Relaxed structures from a DFT study of one added water molecule (whole or as two hydroxyls) in amorphous In-Ga oxide (In:Ga = 1:2)

They can include metastable forms and reference structures, such as a clean host or a free molecule. Learned potentials proposed many of the starting structures, and made any amorphous part.

A periodic cell (Ga48H2In24O109), relaxed in r2SCAN:
183
Lattice="13.1812 0 0 0 13.1812 0 0 0 13.1812" pbc="T T T"
O 5.903 10.674 0.132
In 1.279 8.647 0.19
Ga 8.204 0.563 0.26
In 3.724 10.806 0.252
O 2.911 4.461 0.438
O 7.948 8.588 0.377
O 1.573 1.875 0.473
O 7.89 5.178 0.666
Ga 9.666 8.762 0.879
Ga 4.843 0.575 1.014
In 11.701 6.568 1.011
O 5.308 7.113 1.027
O 8.524 12.072 0.961
O 8.65 2.139 1.1
In 6.87 3.357 1.143
O 3.285 12.731 1.097
O 1.693 10.5 1.416
Ga 10.517 11.813 1.407
Ga 6.893 11.384 1.524
Ga 0.75 12.068 1.645
O 4.805 2.294 1.682
In 7.35 6.888 1.714
In 10.703 2.172 1.867
O 9.667 7.229 1.906
O 12.301 11.288 2.02
O 2.211 8.011 2.091
O 10.098 10.075 2.097
Ga 2.502 4.755 2.194
O 12.597 8.022 2.212
Ga 1.244 1.977 2.259
O 12.735 2.77 2.327
O 4.209 10.06 2.322
O 5.717 12.585 2.348
O 0.75 5.48 2.408
O 10.46 0.14 2.475
O 11.108 5.092 2.526
In 4.323 7.759 2.782
O 7.443 10.15 2.779
O 1.077 0.249 2.888
H 6.877 9.35 3.001
Ga 12.141 9.708 2.977
O 2.414 3.118 3.124
O 6.532 3.59 3.188
Ga 12.657 4.376 3.223
Ga 0.906 7.316 3.174
Ga 2.35 9.877 3.157
O 3.572 5.763 3.3
O 6.367 7.882 3.344
Ga 4.608 11.504 3.437
Ga 9.934 6.214 3.477
In 4.629 2.636 3.7
O 8.182 5.831 3.733
Ga 9.104 10.108 3.784
O 10.206 2.342 3.921
O 0.617 9.561 3.925
O 2.854 11.599 4.056
Ga 9.607 0.367 4.161
O 7.883 1.084 4.152
In 8.106 3.298 4.444
O 3.347 8.8 4.396
O 11.076 9.859 4.498
O 8.792 8.47 4.62
O 8.912 11.745 4.591
Ga 1.686 12.923 4.594
H 5.651 5.289 4.841
O 10.912 6.875 4.837
Ga 7.324 7.215 4.808
O 5.841 11.436 4.799
O 5.001 0.876 4.877
O 1.156 6.697 4.863
Ga 6.671 13.153 4.911
O 12.435 4.346 5.042
O 4.337 3.844 5.329
In 2.922 5.461 5.311
O 0.235 12.195 5.41
Ga 11.168 2.994 5.528
O 6.096 5.878 5.466
O 12.643 1.757 5.61
O 2.345 1.074 5.684
O 9.556 4.051 5.72
Ga 10.401 8.477 5.738
O 10.313 0.308 5.936
In 12.581 6.29 5.916
In 13.014 10.171 5.878
Ga 3.114 8.702 6.188
Ga 12.128 0.016 6.291
O 7.19 3.096 6.43
Ga 3.971 0.767 6.529
O 12.137 8.392 6.519
O 3.658 6.963 6.559
O 6.885 7.859 6.568
O 1.836 4.393 6.719
O 7.223 12.764 6.702
In 1.015 2.461 6.814
Ga 5.446 3.586 6.791
O 1.627 9.562 6.824
In 5.655 11.06 6.827
In 9.288 11.745 6.772
O 9.461 9.626 6.957
O 11.622 11.377 7.121
Ga 5.438 6.722 7.163
O 4.457 9.438 7.257
Ga 8.874 3.429 7.366
O 4.935 1.972 7.513
O 10.838 2.924 7.5
O 4.291 12.435 7.524
Ga 8.02 8.782 7.71
O 5.15 4.99 7.905
O 13.177 6.396 7.886
O 10.409 7.109 7.903
O 12.261 0.669 8.05
O 7.217 10.434 8.132
In 6.772 1.085 8.211
O 8.768 1.724 8.227
Ga 1.203 5.102 8.326
O 2.034 1.537 8.43
Ga 12.054 7.846 8.41
Ga 10.455 1.048 8.553
O 0.214 3.543 8.59
O 8.475 4.676 8.693
Ga 1.443 9.88 8.666
O 12.807 9.588 8.872
O 1.748 11.693 8.923
O 9.928 12.39 8.942
Ga 11.651 3.55 9.02
O 5.287 7.356 9.031
Ga 11.577 11.07 8.98
O 8.114 7.679 9.121
Ga 4.333 8.935 9.089
Ga 9.501 6.222 9.23
In 0.618 0.197 9.346
O 2.618 8.898 9.58
O 2.256 5.616 9.662
In 3.649 12.074 9.686
O 6.548 2.533 9.769
O 10.945 5.004 9.804
In 4.351 5.337 9.829
Ga 6.749 11.149 9.78
O 5.028 10.49 9.891
O 6.683 12.947 9.867
O 4.167 0.858 9.994
Ga 2.827 2.086 10.024
O 11.089 2.055 10.104
Ga 7.517 3.989 10.165
O 11.979 7.549 10.299
Ga 6.947 7.036 10.366
O 10.624 10.15 10.358
O 12.395 12.186 10.361
O 6.327 5.324 10.57
O 3.401 3.565 10.973
O 8.742 6.368 11.047
O 1.392 1.239 11.067
O 7.868 10.614 11.145
In 9.591 11.863 11.072
In 5.789 1.307 11.256
In 12.157 5.775 11.285
Ga 11.667 8.99 11.354
O 8.777 3.563 11.539
O 0.296 4.192 11.547
O 6.046 8.191 11.538
Ga 10.005 2.188 11.605
O 3.833 6.267 11.662
O 3.015 11.927 11.738
O 9.04 0.607 11.77
In 2.001 5.367 11.839
O 13.172 9.822 12.113
Ga 12.675 11.604 12.096
In 0.054 2.33 12.356
Ga 9.058 5.215 12.427
Ga 6.977 9.547 12.353
O 5.861 3.264 12.529
Ga 2.369 0.281 12.646
O 3.958 1.363 12.565
Ga 4.584 7.581 12.6
Ga 4.043 3.204 12.848
O 10.856 5.273 12.83
O 0.439 6.75 12.76
O 3.285 8.879 12.768
O 10.918 11.725 12.768
O 10.97 8.277 12.911
O 11.272 2.144 12.977
O 6.409 0.456 13.095
O 0.536 12.726 13.103

A periodic cell (Ga48H2In24O109), relaxed in HSE06:
183
Lattice="13.1812 0 0 0 13.1812 0 0 0 13.1812" pbc="T T T"
O 5.902 10.665 0.13
Ga 8.193 0.561 0.241
In 1.304 8.66 0.169
In 3.729 10.817 0.259
O 2.923 4.452 0.418
O 7.938 8.581 0.378
O 1.539 1.856 0.488
O 7.88 5.187 0.667
Ga 9.651 8.772 0.874
O 8.513 12.079 0.948
Ga 4.849 0.588 1.013
In 11.676 6.608 1.014
O 5.298 7.111 1.029
O 8.651 2.126 1.092
O 3.3 12.741 1.09
In 6.884 3.357 1.151
O 1.7 10.5 1.415
Ga 10.513 11.798 1.394
Ga 6.889 11.386 1.515
O 4.866 2.283 1.712
In 7.338 6.888 1.725
Ga 0.738 12.052 1.65
In 10.704 2.132 1.864
O 9.681 7.249 1.901
O 12.291 11.261 1.998
O 2.206 8.018 2.077
O 10.068 10.086 2.085
Ga 2.526 4.705 2.182
Ga 1.23 1.954 2.273
O 12.72 2.752 2.344
O 12.603 7.997 2.265
O 4.201 10.063 2.324
O 5.715 12.576 2.341
O 0.773 5.423 2.39
O 10.461 0.118 2.468
O 11.122 5.142 2.532
In 4.311 7.765 2.775
O 7.428 10.164 2.781
O 1.067 0.226 2.903
H 6.866 9.364 2.995
Ga 12.169 9.703 2.993
O 2.438 3.077 3.103
Ga 0.937 7.226 3.117
O 6.578 3.577 3.198
Ga 12.641 4.37 3.21
Ga 2.343 9.885 3.163
O 3.541 5.766 3.29
O 6.342 7.906 3.333
Ga 4.616 11.499 3.435
Ga 9.923 6.24 3.478
In 4.673 2.624 3.71
O 8.16 5.901 3.688
Ga 9.098 10.112 3.771
O 10.222 2.317 3.914
O 0.618 9.66 3.94
O 2.87 11.609 4.058
Ga 9.627 0.344 4.159
O 7.9 1.052 4.168
O 3.33 8.794 4.385
In 8.113 3.219 4.459
O 11.07 9.852 4.482
O 8.778 8.493 4.621
O 8.924 11.737 4.595
Ga 1.694 12.914 4.611
O 1.147 6.682 4.831
Ga 7.305 7.245 4.792
O 5.833 11.439 4.812
O 5.035 0.885 4.893
H 5.67 5.274 4.862
O 10.854 6.861 4.888
Ga 6.687 13.133 4.935
O 12.419 4.363 5.027
O 4.36 3.851 5.314
In 2.929 5.461 5.304
Ga 11.176 3.003 5.53
O 6.091 5.903 5.458
O 0.255 12.212 5.466
O 12.657 1.778 5.649
O 2.363 1.065 5.7
O 9.542 4.019 5.7
Ga 10.389 8.498 5.734
O 10.335 0.288 5.922
In 12.574 6.318 5.884
In 13.012 10.183 5.888
Ga 3.103 8.707 6.177
Ga 12.139 0.035 6.313
O 7.188 3.104 6.433
Ga 3.996 0.758 6.529
O 3.652 6.968 6.537
O 12.124 8.406 6.51
O 6.87 7.87 6.56
O 1.856 4.393 6.716
O 7.242 12.743 6.715
In 1.041 2.471 6.824
Ga 5.445 3.582 6.796
O 1.621 9.566 6.824
In 5.65 11.052 6.832
In 9.316 11.74 6.76
O 9.437 9.63 6.956
Ga 5.428 6.725 7.149
O 11.611 11.375 7.132
O 4.441 9.444 7.246
Ga 8.875 3.422 7.362
O 4.959 1.961 7.515
O 10.829 2.941 7.495
O 4.308 12.434 7.53
Ga 8.003 8.777 7.711
O -0.001 6.408 7.844
O 5.128 4.994 7.891
O 10.412 7.131 7.947
O 12.247 0.659 8.076
O 7.179 10.408 8.145
In 6.787 1.068 8.22
O 8.775 1.703 8.191
Ga 1.195 5.117 8.309
Ga 12.063 7.843 8.41
O 2.008 1.549 8.453
Ga 10.448 1.038 8.579
O 0.202 3.567 8.57
O 8.488 4.653 8.704
Ga 1.441 9.889 8.663
O 12.808 9.589 8.864
O 1.757 11.699 8.938
Ga 11.643 3.557 9.01
O 5.265 7.357 9.018
Ga 11.579 11.068 8.99
O 9.928 12.385 8.963
O 8.089 7.65 9.102
Ga 4.322 8.94 9.074
Ga 9.497 6.212 9.233
In 0.619 0.195 9.354
O 2.613 8.902 9.567
O 2.24 5.61 9.66
In 3.649 12.075 9.701
O 6.589 2.5 9.79
O 10.96 5.012 9.809
In 4.33 5.365 9.808
Ga 6.734 11.141 9.782
O 5.012 10.49 9.887
O 6.66 12.935 9.863
O 4.15 0.854 10.012
Ga 2.816 2.083 10.039
O 11.068 2.071 10.101
Ga 7.516 3.984 10.174
O 12.03 7.549 10.309
Ga 6.939 7.022 10.36
O 10.639 10.151 10.373
O 12.414 12.175 10.36
O 6.308 5.314 10.537
O 3.413 3.573 10.947
O 8.723 6.355 11.041
O 1.377 1.248 11.077
O 7.86 10.614 11.145
In 9.587 11.849 11.076
In 5.777 1.299 11.252
In 12.155 5.778 11.294
Ga 11.684 8.986 11.356
O 8.785 3.571 11.546
O 6.051 8.179 11.538
Ga 10.004 2.19 11.613
O 0.299 4.213 11.576
O 3.824 6.275 11.655
O 9.055 0.601 11.77
In 1.995 5.392 11.84
O 3.031 11.942 11.75
O 13.175 9.824 12.123
Ga 12.675 11.602 12.098
In 0.06 2.352 12.365
Ga 9.052 5.221 12.432
Ga 6.973 9.539 12.352
O 5.879 3.26 12.54
O 3.947 1.393 12.578
Ga 4.585 7.579 12.6
Ga 2.369 0.287 12.66
Ga 4.062 3.236 12.791
O 10.848 5.317 12.83
O 0.455 6.772 12.766
O 3.3 8.892 12.77
O 10.917 11.733 12.759
O 10.967 8.301 12.915
O 11.28 2.16 12.977
O 6.399 0.452 13.076
O 0.545 12.704 13.109

A periodic cell (Ga48H2In24O109), relaxed in r2SCAN:
183
Lattice="13.1812 0 0 0 13.1812 0 0 0 13.1812" pbc="T T T"
O 5.851 10.719 0.032
Ga 4.084 3.2 0.206
In 1.232 8.691 0.193
O 8.09 8.654 0.154
In 3.679 10.862 0.218
Ga 8.124 0.608 0.266
O 2.703 4.411 0.465
O 1.496 1.874 0.568
O 7.934 5.464 0.611
O 5.231 7.415 0.925
Ga 9.73 8.763 0.936
O 8.666 2.199 1.036
H 5.128 5.809 1.02
In 11.947 6.505 1.043
O 8.468 12.114 0.95
Ga 4.779 0.559 1.089
In 7.061 3.631 1.061
O 3.222 12.73 1.104
O 1.628 10.564 1.421
Ga 10.439 11.848 1.421
O 5.215 4.922 1.478
Ga 6.842 11.334 1.485
In 7.267 7.26 1.584
Ga 0.705 12.149 1.661
O 4.435 2.206 1.899
In 10.651 2.208 1.864
O 12.248 11.373 2.041
O 9.382 7.363 2.082
O 2.136 8.066 2.086
Ga 2.233 4.894 2.165
O 10.044 10.119 2.172
Ga 1.135 2.06 2.343
O 12.61 2.835 2.292
O 0.51 5.679 2.33
O 12.47 8.13 2.255
O 4.152 10.083 2.288
H 4.836 5.112 2.369
O 5.699 12.562 2.361
O 10.393 0.181 2.474
O 11.039 5.137 2.533
O 7.24 9.929 2.539
In 4.258 7.866 2.788
O 1.035 0.307 2.945
Ga 12.039 9.814 3.013
O 6.774 3.397 3.096
Ga 2.315 9.974 3.132
O 3.458 5.824 3.195
O 1.915 3.436 3.272
Ga 12.62 4.41 3.25
Ga 0.806 7.555 3.273
O 6.192 7.325 3.404
Ga 9.902 6.249 3.479
Ga 4.639 11.459 3.461
Ga 8.67 10.147 3.626
In 5.058 2.487 3.823
O 0.604 9.552 3.921
O 10.221 2.376 3.958
O 8.287 5.694 4.132
O 2.872 11.644 4.053
Ga 9.6 0.426 4.155
O 7.892 1.11 4.294
O 3.31 8.891 4.386
In 8.253 3.406 4.487
O 8.695 11.758 4.541
O 8.706 8.585 4.626
O 11.161 10.023 4.613
Ga 1.712 12.963 4.617
Ga 7.42 7.228 4.733
O 10.919 7.015 4.768
O 5.868 11.292 4.815
O 5.141 0.72 4.938
O 1.13 6.695 4.85
Ga 6.857 12.945 4.951
O 12.435 4.382 5.07
O 4.499 3.885 5.232
In 2.897 5.338 5.179
O 0.313 12.206 5.508
O 12.679 1.75 5.646
Ga 11.231 2.989 5.592
Ga 10.408 8.616 5.65
O 2.433 1.113 5.672
O 9.692 4.048 5.845
O 10.352 0.211 5.863
In 12.522 6.342 5.916
In 13.01 10.183 5.907
Ga 3.064 8.641 6.156
Ga 12.149 0.002 6.327
O 3.731 6.898 6.341
O 7.239 3.3 6.39
Ga 4.044 0.739 6.52
O 6.834 7.537 6.475
O 12.1 8.416 6.546
O 1.944 4.37 6.736
In 9.328 11.705 6.748
In 1.073 2.461 6.824
Ga 5.48 3.609 6.78
O 1.618 9.525 6.842
In 5.588 10.988 6.835
O 7.26 12.622 6.793
O 9.388 9.586 6.953
O 11.577 11.365 7.156
Ga 5.306 6.824 7.317
O 4.444 9.298 7.255
Ga 8.9 3.401 7.405
O 5.016 1.973 7.482
O 4.301 12.419 7.546
O 10.874 2.825 7.587
Ga 7.967 8.658 7.634
O 5.191 5.038 7.862
O 0.009 6.419 7.869
O 10.421 7.091 7.935
O 12.254 0.619 8.089
O 7.058 10.213 8.132
O 8.741 1.669 8.159
In 6.769 1.018 8.285
Ga 1.239 5.141 8.3
O 2.018 1.503 8.442
Ga 12.048 7.861 8.422
Ga 10.452 1.051 8.593
O 0.246 3.578 8.566
Ga 1.418 9.895 8.685
O 8.529 4.607 8.761
O 12.787 9.615 8.876
O 1.763 11.697 8.931
O 8.003 7.496 8.982
Ga 11.554 11.082 9.026
O 9.908 12.395 8.975
Ga 11.697 3.53 9.07
O 5.176 7.36 9.103
Ga 4.252 8.959 9.134
Ga 9.525 6.179 9.22
In 0.618 0.185 9.39
O 2.285 5.728 9.619
O 2.544 8.868 9.606
Ga 6.699 11.108 9.723
In 3.655 12.144 9.711
O 6.602 2.502 9.842
O 10.983 4.994 9.833
In 4.375 5.29 9.858
O 4.956 10.497 9.904
O 6.568 12.892 9.878
O 4.14 0.929 10.019
Ga 2.777 2.141 10.023
O 11.054 2.056 10.147
Ga 7.549 3.975 10.219
O 11.98 7.585 10.314
Ga 6.999 7.026 10.419
O 10.603 10.161 10.408
O 12.38 12.194 10.392
O 6.359 5.321 10.594
O 3.395 3.627 10.848
O 8.806 6.459 11.023
O 1.365 1.29 11.095
O 7.864 10.627 11.053
In 9.55 11.898 11.088
In 5.663 1.435 11.349
In 12.212 5.812 11.275
Ga 11.623 8.989 11.407
O 0.294 4.183 11.506
O 6.052 8.241 11.481
O 8.788 3.651 11.63
Ga 9.971 2.217 11.652
O 3.879 6.236 11.73
O 2.983 12.021 11.735
O 8.972 0.649 11.775
In 2.058 5.274 11.767
O 13.124 9.849 12.14
Ga 12.625 11.627 12.132
Ga 6.976 9.62 12.29
In 0.032 2.362 12.406
Ga 9.157 5.356 12.431
Ga 4.493 7.739 12.45
Ga 2.327 0.352 12.678
O 3.884 1.472 12.659
O 5.8 3.24 12.667
O 0.483 6.757 12.748
O 3.183 8.986 12.657
O 10.863 11.739 12.789
O 10.936 5.323 12.855
O 11.254 2.149 12.987
O 11.027 8.222 12.992
O 6.322 0.497 13.144
O 0.487 12.769 13.11

A periodic cell (Ga48H2In24O109), relaxed in HSE06:
183
Lattice="13.1812 0 0 0 13.1812 0 0 0 13.1812" pbc="T T T"
O 5.854 10.716 0.027
Ga 8.113 0.606 0.244
In 1.258 8.691 0.172
O 8.072 8.662 0.172
In 3.688 10.869 0.215
Ga 4.1 3.203 0.279
O 2.717 4.416 0.472
O 1.461 1.864 0.573
O 7.938 5.461 0.605
O 5.219 7.391 0.923
Ga 9.714 8.76 0.95
O 8.46 12.122 0.938
O 8.672 2.19 1.019
H 5.125 5.787 1.044
In 11.969 6.523 1.03
Ga 4.778 0.558 1.094
In 7.087 3.633 1.069
O 3.229 12.73 1.093
O 1.634 10.562 1.421
Ga 10.436 11.841 1.416
O 5.213 4.916 1.519
Ga 6.842 11.34 1.476
In 7.253 7.247 1.569
Ga 0.704 12.139 1.661
O 4.446 2.192 1.932
In 10.646 2.173 1.858
O 12.245 11.366 2.038
O 9.34 7.377 2.098
O 2.132 8.067 2.074
Ga 2.218 4.891 2.168
O 10.032 10.125 2.172
Ga 1.102 2.052 2.346
O 12.58 2.832 2.299
O 0.507 5.678 2.32
O 12.448 8.118 2.288
O 4.155 10.078 2.285
H 4.807 5.121 2.393
O 5.691 12.555 2.351
O 10.384 0.168 2.476
O 11.047 5.188 2.521
O 7.227 9.962 2.555
In 4.255 7.864 2.781
O 1.034 0.297 2.949
Ga 12.047 9.814 3.015
O 6.809 3.376 3.092
Ga 2.32 9.976 3.125
Ga 12.604 4.42 3.233
O 3.447 5.819 3.2
O 1.885 3.43 3.253
Ga 0.809 7.562 3.265
O 6.193 7.333 3.388
Ga 9.901 6.27 3.478
Ga 4.649 11.448 3.458
Ga 8.661 10.152 3.628
In 5.102 2.486 3.835
O 10.222 2.373 3.949
O 0.61 9.556 3.915
O 2.88 11.644 4.043
O 8.294 5.697 4.138
Ga 9.603 0.425 4.16
O 7.902 1.105 4.315
O 3.306 8.884 4.372
In 8.269 3.413 4.492
O 8.702 8.593 4.625
O 11.172 10.016 4.613
O 8.704 11.755 4.551
Ga 1.718 12.954 4.623
Ga 7.421 7.234 4.718
O 1.125 6.691 4.834
O 10.89 7.008 4.801
O 5.86 11.31 4.828
O 5.166 0.736 4.95
O 12.415 4.396 5.05
Ga 6.871 12.944 4.975
O 4.5 3.873 5.229
In 2.904 5.342 5.183
O 0.315 12.204 5.518
Ga 11.241 2.989 5.587
O 2.443 1.091 5.691
O 12.69 1.759 5.673
Ga 10.406 8.623 5.654
O 9.698 4.027 5.848
O 10.369 0.198 5.855
In 12.526 6.355 5.894
In 13.004 10.182 5.904
Ga 3.061 8.652 6.144
Ga 12.157 0.005 6.338
O 3.729 6.908 6.327
O 7.244 3.334 6.378
Ga 4.067 0.738 6.521
O 6.828 7.534 6.461
O 12.098 8.42 6.544
O 1.935 4.373 6.722
In 9.345 11.7 6.735
In 1.089 2.462 6.829
Ga 5.487 3.607 6.777
O 1.616 9.538 6.829
In 5.591 10.991 6.839
O 7.28 12.606 6.806
O 9.368 9.589 6.942
O 4.435 9.312 7.238
O 11.57 11.36 7.161
Ga 5.304 6.824 7.301
Ga 8.899 3.39 7.402
O 5.052 1.965 7.482
O 10.869 2.811 7.588
Ga 7.96 8.649 7.63
O 4.321 12.424 7.55
O 5.17 5.041 7.843
O 13.175 6.415 7.844
O 10.413 7.127 7.973
O 12.253 0.601 8.102
O 8.738 1.658 8.142
O 7.036 10.189 8.132
In 6.781 0.999 8.311
Ga 1.224 5.145 8.286
Ga 12.055 7.863 8.425
O 2 1.512 8.452
Ga 10.451 1.048 8.6
O 0.235 3.587 8.552
Ga 1.421 9.909 8.673
O 8.545 4.589 8.768
O 12.793 9.62 8.865
O 1.788 11.703 8.947
O 7.982 7.475 8.967
Ga 11.559 11.083 9.032
O 9.918 12.396 8.994
Ga 11.688 3.53 9.06
O 5.16 7.362 9.082
Ga 4.245 8.963 9.111
Ga 9.524 6.173 9.221
In 0.627 0.176 9.389
O 2.265 5.722 9.61
O 2.541 8.871 9.579
Ga 6.696 11.091 9.718
In 3.678 12.15 9.723
O 11.002 5.004 9.827
In 4.356 5.31 9.831
O 6.64 2.472 9.881
O 4.951 10.489 9.895
O 6.537 12.867 9.865
O 4.129 0.936 10.04
Ga 2.764 2.14 10.026
O 11.04 2.066 10.143
Ga 7.553 3.973 10.221
O 12.012 7.59 10.324
Ga 6.991 7.011 10.409
O 10.622 10.166 10.424
O 12.407 12.181 10.39
O 6.343 5.31 10.559
O 3.393 3.64 10.8
O 8.789 6.445 11.014
O 1.354 1.292 11.096
O 7.863 10.625 11.051
In 9.553 11.887 11.091
In 12.224 5.815 11.271
In 5.627 1.477 11.37
Ga 11.629 8.982 11.42
O 0.301 4.196 11.533
O 6.059 8.225 11.484
O 8.798 3.655 11.629
Ga 9.971 2.213 11.654
O 3.862 6.25 11.702
O 3.009 12.036 11.741
O 8.986 0.638 11.773
In 2.078 5.245 11.756
Ga 12.627 11.621 12.132
O 13.121 9.844 12.161
Ga 6.975 9.615 12.284
In 0.031 2.369 12.4
Ga 9.165 5.357 12.425
Ga 4.495 7.73 12.447
Ga 2.326 0.354 12.683
O 3.867 1.504 12.683
O 5.798 3.249 12.71
O 3.202 8.994 12.66
O 10.942 5.36 12.843
O 0.483 6.774 12.753
O 10.866 11.75 12.787
O 11.261 2.157 12.982
O 11.013 8.234 13.007
O 6.31 0.514 13.134
O 0.5 12.746 13.11
